Relaxed structures from a DFT study of an adlayer of PF3 on Mo/N-terminated β-Mo2N(001)

They can include metastable forms and reference structures, such as a clean host or a free molecule. Learned potentials proposed many of the starting structures, and made any amorphous part.

A slab (F9Mo72N36P3), relaxed in rev-vdW-DF2 with the first 72 atoms held:
120
Lattice="12.0037 0 0 -3.0009 9.0027 0 0 0 27.5" pbc="T T F"
Mo 1.511 1.5 6
Mo 7.512 1.5 6
Mo -1.49 4.501 6
Mo 4.511 4.501 6
Mo 1.51 7.502 6
Mo 7.512 7.502 6
N 0.01 0 6.094
N 6.012 0 6.094
N 3.011 3.001 6.094
N 9.013 3.001 6.094
N 0.01 6.002 6.094
N 6.012 6.002 6.094
Mo 4.511 1.5 6.189
Mo 10.513 1.5 6.189
Mo 1.511 4.501 6.189
Mo 7.512 4.501 6.189
Mo -1.49 7.502 6.189
Mo 4.511 7.502 6.189
Mo 3.011 0 7.997
Mo 9.013 0 7.997
Mo 0.01 3.001 7.997
Mo 6.012 3.001 7.997
Mo 3.011 6.002 7.997
Mo 9.013 6.002 7.997
N 1.511 1.5 8.091
N 7.512 1.5 8.091
N -1.49 4.501 8.091
N 4.511 4.501 8.091
N 1.51 7.502 8.091
N 7.512 7.502 8.091
Mo 0.01 0 8.185
Mo 6.012 0 8.185
Mo 3.011 3.001 8.185
Mo 9.013 3.001 8.185
Mo 0.01 6.002 8.185
Mo 6.012 6.002 8.185
Mo 4.511 1.5 9.993
Mo 10.513 1.5 9.993
Mo 1.511 4.501 9.993
Mo 7.512 4.501 9.993
Mo -1.49 7.502 9.993
Mo 4.511 7.502 9.993
N 3.011 0 10.088
N 9.013 0 10.088
N 0.01 3.001 10.088
N 6.012 3.001 10.088
N 3.011 6.002 10.088
N 9.013 6.002 10.088
Mo 1.511 1.5 10.182
Mo 7.512 1.5 10.182
Mo -1.49 4.501 10.182
Mo 4.511 4.501 10.182
Mo 1.51 7.502 10.182
Mo 7.512 7.502 10.182
Mo 0.01 0 11.99
Mo 6.012 0 11.99
Mo 3.011 3.001 11.99
Mo 9.013 3.001 11.99
Mo 0.01 6.002 11.99
Mo 6.012 6.002 11.99
N 4.511 1.5 12.084
N 10.513 1.5 12.084
N 1.511 4.501 12.084
N 7.512 4.501 12.084
N -1.49 7.502 12.084
N 4.511 7.502 12.084
Mo 3.011 0 12.178
Mo 9.013 0 12.178
Mo 0.01 3.001 12.178
Mo 6.012 3.001 12.178
Mo 3.011 6.002 12.178
Mo 9.013 6.002 12.178
N 0.01 -0.001 14.046
N 9.014 2.996 14.037
N -0.005 6.007 14.045
N 6.03 5.974 14.003
N 6.013 0.003 14.083
Mo 1.535 1.488 14.127
Mo 7.49 1.508 14.149
N 2.999 3.009 14.052
Mo 10.48 4.521 14.137
Mo 7.507 7.473 14.144
Mo 4.493 1.47 14.22
Mo 10.469 1.458 14.242
Mo 4.518 4.502 14.15
Mo 1.574 4.572 14.225
Mo -1.533 7.465 14.238
Mo 1.53 7.519 14.151
Mo 7.552 4.511 14.274
Mo 4.528 7.465 14.257
Mo 0.009 0.025 16.031
Mo 3.053 0.029 16.037
Mo -0.015 2.982 16.034
Mo 0.04 5.981 16.03
Mo 3.033 6.021 15.979
Mo 9.019 6.016 15.981
Mo 6.005 8.987 15.954
Mo 3.067 2.952 16.075
Mo 9.087 2.976 16.055
Mo 6.045 6.026 16.099
N 1.496 1.492 16.232
N 7.595 1.478 16.238
Mo 6.026 2.982 16.155
Mo 2.972 8.978 16.188
N -1.508 4.571 16.269
N 4.503 4.561 16.253
N 1.5 7.433 16.277
N 7.55 7.533 16.285
P 4.424 1.455 17.428
F 6.473 3.391 18.028
F 3.573 8.384 17.958
P -0.686 2.631 18.248
F 9.688 2.764 18.446
P 6.177 6.184 18.543
F 11.502 1.239 18.988
F 4.562 1.525 19.03
F 6.22 7.668 19.087
F 7.454 5.675 19.312
F -0.349 3.553 19.488
F 5.054 5.592 19.455

A slab (F12Mo72N36P4), relaxed in rev-vdW-DF2 with the first 72 atoms held:
124
Lattice="12.0037 0 0 -3.0009 9.0027 0 0 0 27.5" pbc="T T F"
Mo 1.511 1.5 6
Mo 7.512 1.5 6
Mo -1.49 4.501 6
Mo 4.511 4.501 6
Mo 1.51 7.502 6
Mo 7.512 7.502 6
N 0.01 0 6.094
N 6.012 0 6.094
N 3.011 3.001 6.094
N 9.013 3.001 6.094
N 0.01 6.002 6.094
N 6.012 6.002 6.094
Mo 4.511 1.5 6.189
Mo 10.513 1.5 6.189
Mo 1.511 4.501 6.189
Mo 7.512 4.501 6.189
Mo -1.49 7.502 6.189
Mo 4.511 7.502 6.189
Mo 3.011 0 7.997
Mo 9.013 0 7.997
Mo 0.01 3.001 7.997
Mo 6.012 3.001 7.997
Mo 3.011 6.002 7.997
Mo 9.013 6.002 7.997
N 1.511 1.5 8.091
N 7.512 1.5 8.091
N -1.49 4.501 8.091
N 4.511 4.501 8.091
N 1.51 7.502 8.091
N 7.512 7.502 8.091
Mo 0.01 0 8.185
Mo 6.012 0 8.185
Mo 3.011 3.001 8.185
Mo 9.013 3.001 8.185
Mo 0.01 6.002 8.185
Mo 6.012 6.002 8.185
Mo 4.511 1.5 9.993
Mo 10.513 1.5 9.993
Mo 1.511 4.501 9.993
Mo 7.512 4.501 9.993
Mo -1.49 7.502 9.993
Mo 4.511 7.502 9.993
N 3.011 0 10.088
N 9.013 0 10.088
N 0.01 3.001 10.088
N 6.012 3.001 10.088
N 3.011 6.002 10.088
N 9.013 6.002 10.088
Mo 1.511 1.5 10.182
Mo 7.512 1.5 10.182
Mo -1.49 4.501 10.182
Mo 4.511 4.501 10.182
Mo 1.51 7.502 10.182
Mo 7.512 7.502 10.182
Mo 0.01 0 11.99
Mo 6.012 0 11.99
Mo 3.011 3.001 11.99
Mo 9.013 3.001 11.99
Mo 0.01 6.002 11.99
Mo 6.012 6.002 11.99
N 4.511 1.5 12.084
N 10.513 1.5 12.084
N 1.511 4.501 12.084
N 7.512 4.501 12.084
N -1.49 7.502 12.084
N 4.511 7.502 12.084
Mo 3.011 0 12.178
Mo 9.013 0 12.178
Mo 0.01 3.001 12.178
Mo 6.012 3.001 12.178
Mo 3.011 6.002 12.178
Mo 9.013 6.002 12.178
N 8.993 3.01 14.009
N -0.02 6.005 14.027
N 6.03 5.994 14.008
N 11.995 0.002 14.063
N 3.01 3.01 14.085
Mo 4.536 4.484 14.077
Mo 10.492 4.475 14.116
Mo 1.505 7.503 14.144
N 3.015 8.994 14.065
Mo 1.533 1.516 14.181
Mo 4.502 1.499 14.22
Mo 7.514 1.522 14.17
Mo 1.481 4.533 14.248
Mo -1.504 7.505 14.217
Mo 4.502 7.485 14.249
Mo 7.477 7.473 14.164
Mo 10.525 1.524 14.27
Mo 7.478 4.476 14.281
Mo 3.033 6.022 15.95
Mo 9.036 0.009 15.981
Mo 3.065 0.063 16.013
Mo 0.015 3.003 15.974
Mo -0.019 6.08 16.037
Mo -2.984 8.987 16.044
Mo 5.942 0.049 16.092
Mo 9.045 2.933 16.117
Mo 5.994 3.022 16.127
N 4.48 4.522 16.142
Mo 5.961 6.072 16.108
Mo 9.08 6.057 16.072
Mo 2.935 2.94 16.173
N -1.448 4.474 16.2
N 7.54 1.447 16.269
N 1.422 1.454 16.316
N 1.525 7.451 16.268
N 7.499 7.536 16.288
P 4.445 1.415 17.444
F 2.355 3.662 17.905
F 6.358 3.42 18.023
P -2.132 6.518 18.227
F -0.486 6.326 18.37
P 9.466 2.54 18.469
P 5.66 6.112 18.544
F 9.498 1.004 18.883
F -2.23 7.976 18.863
F 4.487 1.584 19.046
F 10.907 2.973 18.974
F 4.467 5.302 19.149
F 5.335 7.53 19.168
F 6.797 5.73 19.557
F 9.597 5.731 19.572
F 8.645 3.04 19.706

A slab (F12Mo72N36P4), relaxed in rev-vdW-DF2 with the first 72 atoms held:
124
Lattice="12.0037 0 0 -3.0009 9.0027 0 0 0 27.5" pbc="T T F"
Mo 1.511 1.5 6
Mo 7.512 1.5 6
Mo -1.49 4.501 6
Mo 4.511 4.501 6
Mo 1.51 7.502 6
Mo 7.512 7.502 6
N 0.01 0 6.094
N 6.012 0 6.094
N 3.011 3.001 6.094
N 9.013 3.001 6.094
N 0.01 6.002 6.094
N 6.012 6.002 6.094
Mo 4.511 1.5 6.189
Mo 10.513 1.5 6.189
Mo 1.511 4.501 6.189
Mo 7.512 4.501 6.189
Mo -1.49 7.502 6.189
Mo 4.511 7.502 6.189
Mo 3.011 0 7.997
Mo 9.013 0 7.997
Mo 0.01 3.001 7.997
Mo 6.012 3.001 7.997
Mo 3.011 6.002 7.997
Mo 9.013 6.002 7.997
N 1.511 1.5 8.091
N 7.512 1.5 8.091
N -1.49 4.501 8.091
N 4.511 4.501 8.091
N 1.51 7.502 8.091
N 7.512 7.502 8.091
Mo 0.01 0 8.185
Mo 6.012 0 8.185
Mo 3.011 3.001 8.185
Mo 9.013 3.001 8.185
Mo 0.01 6.002 8.185
Mo 6.012 6.002 8.185
Mo 4.511 1.5 9.993
Mo 10.513 1.5 9.993
Mo 1.511 4.501 9.993
Mo 7.512 4.501 9.993
Mo -1.49 7.502 9.993
Mo 4.511 7.502 9.993
N 3.011 0 10.088
N 9.013 0 10.088
N 0.01 3.001 10.088
N 6.012 3.001 10.088
N 3.011 6.002 10.088
N 9.013 6.002 10.088
Mo 1.511 1.5 10.182
Mo 7.512 1.5 10.182
Mo -1.49 4.501 10.182
Mo 4.511 4.501 10.182
Mo 1.51 7.502 10.182
Mo 7.512 7.502 10.182
Mo 0.01 0 11.99
Mo 6.012 0 11.99
Mo 3.011 3.001 11.99
Mo 9.013 3.001 11.99
Mo 0.01 6.002 11.99
Mo 6.012 6.002 11.99
N 4.511 1.5 12.084
N 10.513 1.5 12.084
N 1.511 4.501 12.084
N 7.512 4.501 12.084
N -1.49 7.502 12.084
N 4.511 7.502 12.084
Mo 3.011 0 12.178
Mo 9.013 0 12.178
Mo 0.01 3.001 12.178
Mo 6.012 3.001 12.178
Mo 3.011 6.002 12.178
Mo 9.013 6.002 12.178
N 0.017 0.004 14.046
N 3.003 3.003 14.014
N 0.016 6.002 14.015
N 6.014 5.996 14.02
N 6.016 0.003 14.07
Mo 1.549 1.504 14.128
N 9.021 3.003 14.058
Mo -1.493 4.545 14.114
Mo 4.507 4.502 14.133
Mo 7.52 1.508 14.187
Mo 10.479 1.462 14.232
Mo 1.503 7.467 14.188
Mo 7.493 7.489 14.165
Mo 4.51 1.5 14.265
Mo 7.525 4.505 14.268
Mo 1.572 4.557 14.266
Mo -1.506 7.497 14.269
Mo 4.5 7.493 14.271
Mo 6.017 3.001 15.988
Mo 9.02 2.961 16.047
Mo 3.009 5.984 16.001
Mo 9.015 5.999 15.987
Mo 0.021 8.991 15.981
Mo 5.981 8.991 15.966
Mo 6.018 0.034 16.052
Mo 11.983 0.043 16.055
Mo -0.048 2.954 16.073
Mo 3.072 2.971 16.127
Mo 0.019 6.051 16.129
Mo 6.042 6.057 16.134
N 1.559 1.457 16.22
N 4.546 4.531 16.219
N 10.472 4.539 16.207
N 1.568 7.529 16.327
N 7.545 7.556 16.284
N 7.514 1.503 16.363
P -0.522 2.205 18.202
F 11.736 0.572 18.419
P 3.595 2.716 18.445
P -0.12 6.18 18.525
P 5.925 6.414 18.499
F 10.01 2.239 18.838
F 5.149 2.931 18.795
F 6.084 7.924 18.982
F 3.379 1.307 19.135
F -0.461 7.575 19.196
F -1.196 5.296 19.27
F 4.596 6.043 19.271
F 1.133 5.862 19.435
F 6.947 5.801 19.543
F 0.233 2.576 19.554
F 3.046 3.594 19.637

A slab (F12Mo72N36P4), relaxed in rev-vdW-DF2 with the first 72 atoms held:
124
Lattice="12.0037 0 0 -3.0009 9.0027 0 0 0 27.5" pbc="T T F"
Mo 1.511 1.5 6
Mo 7.512 1.5 6
Mo -1.49 4.501 6
Mo 4.511 4.501 6
Mo 1.51 7.502 6
Mo 7.512 7.502 6
N 0.01 0 6.094
N 6.012 0 6.094
N 3.011 3.001 6.094
N 9.013 3.001 6.094
N 0.01 6.002 6.094
N 6.012 6.002 6.094
Mo 4.511 1.5 6.189
Mo 10.513 1.5 6.189
Mo 1.511 4.501 6.189
Mo 7.512 4.501 6.189
Mo -1.49 7.502 6.189
Mo 4.511 7.502 6.189
Mo 3.011 0 7.997
Mo 9.013 0 7.997
Mo 0.01 3.001 7.997
Mo 6.012 3.001 7.997
Mo 3.011 6.002 7.997
Mo 9.013 6.002 7.997
N 1.511 1.5 8.091
N 7.512 1.5 8.091
N -1.49 4.501 8.091
N 4.511 4.501 8.091
N 1.51 7.502 8.091
N 7.512 7.502 8.091
Mo 0.01 0 8.185
Mo 6.012 0 8.185
Mo 3.011 3.001 8.185
Mo 9.013 3.001 8.185
Mo 0.01 6.002 8.185
Mo 6.012 6.002 8.185
Mo 4.511 1.5 9.993
Mo 10.513 1.5 9.993
Mo 1.511 4.501 9.993
Mo 7.512 4.501 9.993
Mo -1.49 7.502 9.993
Mo 4.511 7.502 9.993
N 3.011 0 10.088
N 9.013 0 10.088
N 0.01 3.001 10.088
N 6.012 3.001 10.088
N 3.011 6.002 10.088
N 9.013 6.002 10.088
Mo 1.511 1.5 10.182
Mo 7.512 1.5 10.182
Mo -1.49 4.501 10.182
Mo 4.511 4.501 10.182
Mo 1.51 7.502 10.182
Mo 7.512 7.502 10.182
Mo 0.01 0 11.99
Mo 6.012 0 11.99
Mo 3.011 3.001 11.99
Mo 9.013 3.001 11.99
Mo 0.01 6.002 11.99
Mo 6.012 6.002 11.99
N 4.511 1.5 12.084
N 10.513 1.5 12.084
N 1.511 4.501 12.084
N 7.512 4.501 12.084
N -1.49 7.502 12.084
N 4.511 7.502 12.084
Mo 3.011 0 12.178
Mo 9.013 0 12.178
Mo 0.01 3.001 12.178
Mo 6.012 3.001 12.178
Mo 3.011 6.002 12.178
Mo 9.013 6.002 12.178
Mo 7.511 1.528 14.012
N 9.027 3.004 13.994
N -0.001 6.003 14.049
N 9.003 8.997 14.007
N 6.023 0.006 14.06
Mo 1.496 1.504 14.11
N 3.004 3.015 14.094
N 6.018 5.985 14.09
Mo 1.539 7.507 14.145
Mo 7.508 7.5 14.07
Mo 4.499 1.512 14.2
Mo 10.588 1.559 14.243
Mo 10.497 4.45 14.164
Mo 4.505 4.506 14.209
Mo -1.512 7.478 14.22
Mo 4.557 7.511 14.199
Mo 1.472 4.495 14.255
Mo 7.497 4.462 14.261
Mo 3.028 0.074 15.977
Mo 0.054 3.024 15.977
Mo -0.028 6.035 16.027
Mo 9.047 6.055 16.028
Mo -2.955 8.973 16.02
Mo 5.98 8.966 15.971
N 7.535 1.509 16.06
Mo 6.05 2.951 16.12
Mo 9.091 2.955 16.082
N 7.512 7.506 16.138
Mo 2.92 8.897 16.101
N 1.448 1.491 16.203
Mo 3.063 2.94 16.219
Mo 3.013 6.03 16.178
Mo 5.902 6.009 16.208
N -1.447 4.485 16.295
N 4.478 4.485 16.316
N 1.383 7.458 16.256
P 4.513 1.328 17.425
P 4.509 7.703 17.424
F 2.442 3.202 18.022
F 6.507 3.16 18.012
F 2.516 5.742 18.016
F 6.437 5.776 18.038
P 9.399 6.846 18.255
F -2.803 8.494 18.335
P 9.232 2.68 18.521
F -1.136 6.779 18.854
F 4.523 1.441 19.017
F 10.722 2.459 19.023
F 4.524 7.585 19.015
F 8.535 1.482 19.24
F 8.865 3.836 19.513
F 8.625 6.592 19.59

A slab (F12Mo72N36P4), relaxed in rev-vdW-DF2 with the first 72 atoms held:
124
Lattice="12.0037 0 0 -3.0009 9.0027 0 0 0 27.5" pbc="T T F"
Mo 1.511 1.5 6
Mo 7.512 1.5 6
Mo -1.49 4.501 6
Mo 4.511 4.501 6
Mo 1.51 7.502 6
Mo 7.512 7.502 6
N 0.01 0 6.094
N 6.012 0 6.094
N 3.011 3.001 6.094
N 9.013 3.001 6.094
N 0.01 6.002 6.094
N 6.012 6.002 6.094
Mo 4.511 1.5 6.189
Mo 10.513 1.5 6.189
Mo 1.511 4.501 6.189
Mo 7.512 4.501 6.189
Mo -1.49 7.502 6.189
Mo 4.511 7.502 6.189
Mo 3.011 0 7.997
Mo 9.013 0 7.997
Mo 0.01 3.001 7.997
Mo 6.012 3.001 7.997
Mo 3.011 6.002 7.997
Mo 9.013 6.002 7.997
N 1.511 1.5 8.091
N 7.512 1.5 8.091
N -1.49 4.501 8.091
N 4.511 4.501 8.091
N 1.51 7.502 8.091
N 7.512 7.502 8.091
Mo 0.01 0 8.185
Mo 6.012 0 8.185
Mo 3.011 3.001 8.185
Mo 9.013 3.001 8.185
Mo 0.01 6.002 8.185
Mo 6.012 6.002 8.185
Mo 4.511 1.5 9.993
Mo 10.513 1.5 9.993
Mo 1.511 4.501 9.993
Mo 7.512 4.501 9.993
Mo -1.49 7.502 9.993
Mo 4.511 7.502 9.993
N 3.011 0 10.088
N 9.013 0 10.088
N 0.01 3.001 10.088
N 6.012 3.001 10.088
N 3.011 6.002 10.088
N 9.013 6.002 10.088
Mo 1.511 1.5 10.182
Mo 7.512 1.5 10.182
Mo -1.49 4.501 10.182
Mo 4.511 4.501 10.182
Mo 1.51 7.502 10.182
Mo 7.512 7.502 10.182
Mo 0.01 0 11.99
Mo 6.012 0 11.99
Mo 3.011 3.001 11.99
Mo 9.013 3.001 11.99
Mo 0.01 6.002 11.99
Mo 6.012 6.002 11.99
N 4.511 1.5 12.084
N 10.513 1.5 12.084
N 1.511 4.501 12.084
N 7.512 4.501 12.084
N -1.49 7.502 12.084
N 4.511 7.502 12.084
Mo 3.011 0 12.178
Mo 9.013 0 12.178
Mo 0.01 3.001 12.178
Mo 6.012 3.001 12.178
Mo 3.011 6.002 12.178
Mo 9.013 6.002 12.178
N 3.007 3.004 14.021
N 9.015 2.999 14.02
N 0.008 6.003 14.021
N 6.015 5.999 14.021
N 0.01 0 14.069
N 6.012 0 14.067
Mo -1.491 4.502 14.123
Mo 4.511 4.502 14.107
Mo 1.539 1.527 14.188
Mo 7.538 1.53 14.185
Mo 1.485 7.473 14.185
Mo 7.484 7.476 14.188
Mo 4.517 1.507 14.264
Mo 10.523 1.508 14.272
Mo 1.508 4.503 14.276
Mo 7.515 4.501 14.275
Mo -1.501 7.496 14.272
Mo 4.505 7.496 14.264
Mo 0.009 0.001 16.049
Mo 3.013 0.001 15.979
Mo 6.011 0.001 16.044
Mo 0.007 3.017 15.986
Mo 6.008 3.014 15.985
Mo 3.014 5.988 15.985
Mo 9.014 5.985 15.986
Mo 6.009 9.002 15.979
Mo 3.007 2.935 16.133
Mo 8.98 2.967 16.136
Mo 0.041 6.037 16.136
Mo 6.015 6.069 16.133
N -1.49 4.501 16.208
N 4.512 4.501 16.185
N 1.466 1.469 16.329
N 7.479 1.461 16.321
N 1.545 7.542 16.32
N 7.557 7.534 16.329
P 3.342 2.61 18.48
P 8.94 2.98 18.541
P 0.071 6.04 18.542
P 5.672 6.402 18.477
F 3.225 1.116 19.02
F 5.792 7.897 19.013
F 4.76 2.991 19.082
F 4.249 6.029 19.075
F 7.653 2.427 19.268
F 9.089 4.365 19.288
F -0.071 4.661 19.301
F 1.349 6.61 19.27
F 10.008 2.187 19.403
F -1.009 6.831 19.391
F 2.471 3.267 19.628
F 6.534 5.745 19.632

A slab (F15Mo72N36P5), relaxed in rev-vdW-DF2 with the first 72 atoms held:
128
Lattice="12.0037 0 0 -3.0009 9.0027 0 0 0 27.5" pbc="T T F"
Mo 1.511 1.5 6
Mo 7.512 1.5 6
Mo -1.49 4.501 6
Mo 4.511 4.501 6
Mo 1.51 7.502 6
Mo 7.512 7.502 6
N 0.01 0 6.094
N 6.012 0 6.094
N 3.011 3.001 6.094
N 9.013 3.001 6.094
N 0.01 6.002 6.094
N 6.012 6.002 6.094
Mo 4.511 1.5 6.189
Mo 10.513 1.5 6.189
Mo 1.511 4.501 6.189
Mo 7.512 4.501 6.189
Mo -1.49 7.502 6.189
Mo 4.511 7.502 6.189
Mo 3.011 0 7.997
Mo 9.013 0 7.997
Mo 0.01 3.001 7.997
Mo 6.012 3.001 7.997
Mo 3.011 6.002 7.997
Mo 9.013 6.002 7.997
N 1.511 1.5 8.091
N 7.512 1.5 8.091
N -1.49 4.501 8.091
N 4.511 4.501 8.091
N 1.51 7.502 8.091
N 7.512 7.502 8.091
Mo 0.01 0 8.185
Mo 6.012 0 8.185
Mo 3.011 3.001 8.185
Mo 9.013 3.001 8.185
Mo 0.01 6.002 8.185
Mo 6.012 6.002 8.185
Mo 4.511 1.5 9.993
Mo 10.513 1.5 9.993
Mo 1.511 4.501 9.993
Mo 7.512 4.501 9.993
Mo -1.49 7.502 9.993
Mo 4.511 7.502 9.993
N 3.011 0 10.088
N 9.013 0 10.088
N 0.01 3.001 10.088
N 6.012 3.001 10.088
N 3.011 6.002 10.088
N 9.013 6.002 10.088
Mo 1.511 1.5 10.182
Mo 7.512 1.5 10.182
Mo -1.49 4.501 10.182
Mo 4.511 4.501 10.182
Mo 1.51 7.502 10.182
Mo 7.512 7.502 10.182
Mo 0.01 0 11.99
Mo 6.012 0 11.99
Mo 3.011 3.001 11.99
Mo 9.013 3.001 11.99
Mo 0.01 6.002 11.99
Mo 6.012 6.002 11.99
N 4.511 1.5 12.084
N 10.513 1.5 12.084
N 1.511 4.501 12.084
N 7.512 4.501 12.084
N -1.49 7.502 12.084
N 4.511 7.502 12.084
Mo 3.011 0 12.178
Mo 9.013 0 12.178
Mo 0.01 3.001 12.178
Mo 6.012 3.001 12.178
Mo 3.011 6.002 12.178
Mo 9.013 6.002 12.178
N 11.993 0.016 14.049
N 8.985 3.009 14.025
N 6.033 5.972 14.021
Mo 1.504 7.509 14.023
Mo 1.49 1.507 14.139
N 3.016 2.994 14.059
Mo -1.497 4.524 14.14
Mo 4.55 4.469 14.148
N -0.001 6.016 14.054
Mo 7.538 7.49 14.09
N 3.021 8.992 14.089
Mo 4.54 1.492 14.204
Mo 7.483 1.508 14.201
Mo 10.533 1.559 14.238
Mo 1.507 4.476 14.192
Mo -1.508 7.482 14.196
Mo 4.527 7.471 14.241
Mo 7.512 4.494 14.3
Mo -0.006 2.98 15.961
Mo 2.936 5.951 15.976
Mo 5.936 6.055 16.04
Mo 6.025 8.965 16.014
Mo 3.115 2.96 16.067
Mo 6.014 2.976 16.149
Mo 9.084 2.969 16.118
Mo -0.096 6.003 16.133
Mo 9.016 6.013 16.091
N 1.555 7.456 16.085
Mo -2.9 8.997 16.062
Mo 0.038 8.98 16.063
Mo 6.064 0.096 16.188
N 1.459 1.618 16.244
N 4.533 4.535 16.24
N 10.513 4.46 16.23
N 7.524 7.497 16.154
N 7.608 1.513 16.316
P 4.384 1.409 17.428
P -1.414 7.654 17.41
F 6.391 3.447 17.992
F 0.417 5.581 17.988
F 8.644 5.635 17.987
F 3.408 8.467 18.006
F 6.094 6.569 18.341
P 6.224 8.202 18.359
P 2.766 5.445 18.487
P 9.301 3.196 18.678
F 2.154 4.045 18.919
F 4.507 1.454 19.023
F -1.446 7.492 19
F 7.651 8.239 19.02
F 10.6 3.95 19.118
F 4.174 5.184 19.145
F 9.605 1.81 19.389
F 2.196 6.386 19.592
F 5.382 8.432 19.649
F 8.303 3.726 19.745

A slab (F15Mo72N36P5), relaxed in rev-vdW-DF2 with the first 72 atoms held:
128
Lattice="12.0037 0 0 -3.0009 9.0027 0 0 0 27.5" pbc="T T F"
Mo 1.511 1.5 6
Mo 7.512 1.5 6
Mo -1.49 4.501 6
Mo 4.511 4.501 6
Mo 1.51 7.502 6
Mo 7.512 7.502 6
N 0.01 0 6.094
N 6.012 0 6.094
N 3.011 3.001 6.094
N 9.013 3.001 6.094
N 0.01 6.002 6.094
N 6.012 6.002 6.094
Mo 4.511 1.5 6.189
Mo 10.513 1.5 6.189
Mo 1.511 4.501 6.189
Mo 7.512 4.501 6.189
Mo -1.49 7.502 6.189
Mo 4.511 7.502 6.189
Mo 3.011 0 7.997
Mo 9.013 0 7.997
Mo 0.01 3.001 7.997
Mo 6.012 3.001 7.997
Mo 3.011 6.002 7.997
Mo 9.013 6.002 7.997
N 1.511 1.5 8.091
N 7.512 1.5 8.091
N -1.49 4.501 8.091
N 4.511 4.501 8.091
N 1.51 7.502 8.091
N 7.512 7.502 8.091
Mo 0.01 0 8.185
Mo 6.012 0 8.185
Mo 3.011 3.001 8.185
Mo 9.013 3.001 8.185
Mo 0.01 6.002 8.185
Mo 6.012 6.002 8.185
Mo 4.511 1.5 9.993
Mo 10.513 1.5 9.993
Mo 1.511 4.501 9.993
Mo 7.512 4.501 9.993
Mo -1.49 7.502 9.993
Mo 4.511 7.502 9.993
N 3.011 0 10.088
N 9.013 0 10.088
N 0.01 3.001 10.088
N 6.012 3.001 10.088
N 3.011 6.002 10.088
N 9.013 6.002 10.088
Mo 1.511 1.5 10.182
Mo 7.512 1.5 10.182
Mo -1.49 4.501 10.182
Mo 4.511 4.501 10.182
Mo 1.51 7.502 10.182
Mo 7.512 7.502 10.182
Mo 0.01 0 11.99
Mo 6.012 0 11.99
Mo 3.011 3.001 11.99
Mo 9.013 3.001 11.99
Mo 0.01 6.002 11.99
Mo 6.012 6.002 11.99
N 4.511 1.5 12.084
N 10.513 1.5 12.084
N 1.511 4.501 12.084
N 7.512 4.501 12.084
N -1.49 7.502 12.084
N 4.511 7.502 12.084
Mo 3.011 0 12.178
Mo 9.013 0 12.178
Mo 0.01 3.001 12.178
Mo 6.012 3.001 12.178
Mo 3.011 6.002 12.178
Mo 9.013 6.002 12.178
N 3.006 3 14.047
N 9.006 2.985 14.048
N 6.001 5.996 14.042
N 3.004 8.992 14.044
N 8.999 8.997 14.046
Mo 1.49 1.514 14.142
Mo 7.498 1.495 14.121
Mo -1.481 4.485 14.146
Mo 4.503 4.498 14.126
N 0.008 5.995 14.052
Mo 1.493 7.51 14.123
Mo 7.507 7.487 14.134
Mo 4.512 1.493 14.221
Mo 7.508 4.499 14.218
Mo -1.492 7.498 14.22
Mo 4.53 7.514 14.233
Mo 10.566 1.548 14.255
Mo 1.478 4.463 14.255
Mo 3.054 0.05 16.032
Mo 0.019 3.018 15.988
Mo 9.002 3.017 16.037
Mo 6.058 3.059 16.036
Mo -0.016 5.982 16.046
Mo 6.018 5.972 16.049
Mo 9.062 6.045 16.036
Mo -2.961 8.964 16.05
Mo 3.02 8.981 16.036
Mo 9.053 0.051 16.051
Mo 3.018 2.94 16.054
Mo 3.021 6.028 16.055
N 7.484 1.49 16.219
N 4.464 4.481 16.223
N 1.469 7.489 16.22
N 7.482 7.48 16.228
N 1.446 1.511 16.271
N -1.483 4.452 16.293
P 6.511 3.701 18.249
P 3.5 0.657 18.257
P 9.493 6.675 18.253
P 9.168 0.313 18.421
P 2.981 6.125 18.439
F 6.243 5.29 18.53
F -2.681 8.278 18.53
F 3.272 2.24 18.551
F 4.988 0.513 18.82
F 8.012 3.614 18.796
F -1.034 6.48 18.824
F 10.165 1.357 19.092
F 1.627 6.54 19.149
F 7.873 0.782 19.199
F 3.287 4.811 19.263
F 3.917 7.083 19.286
F 6.565 8.084 19.324
F 2.787 0.187 19.591
F 5.836 3.227 19.601
F 8.764 6.248 19.591
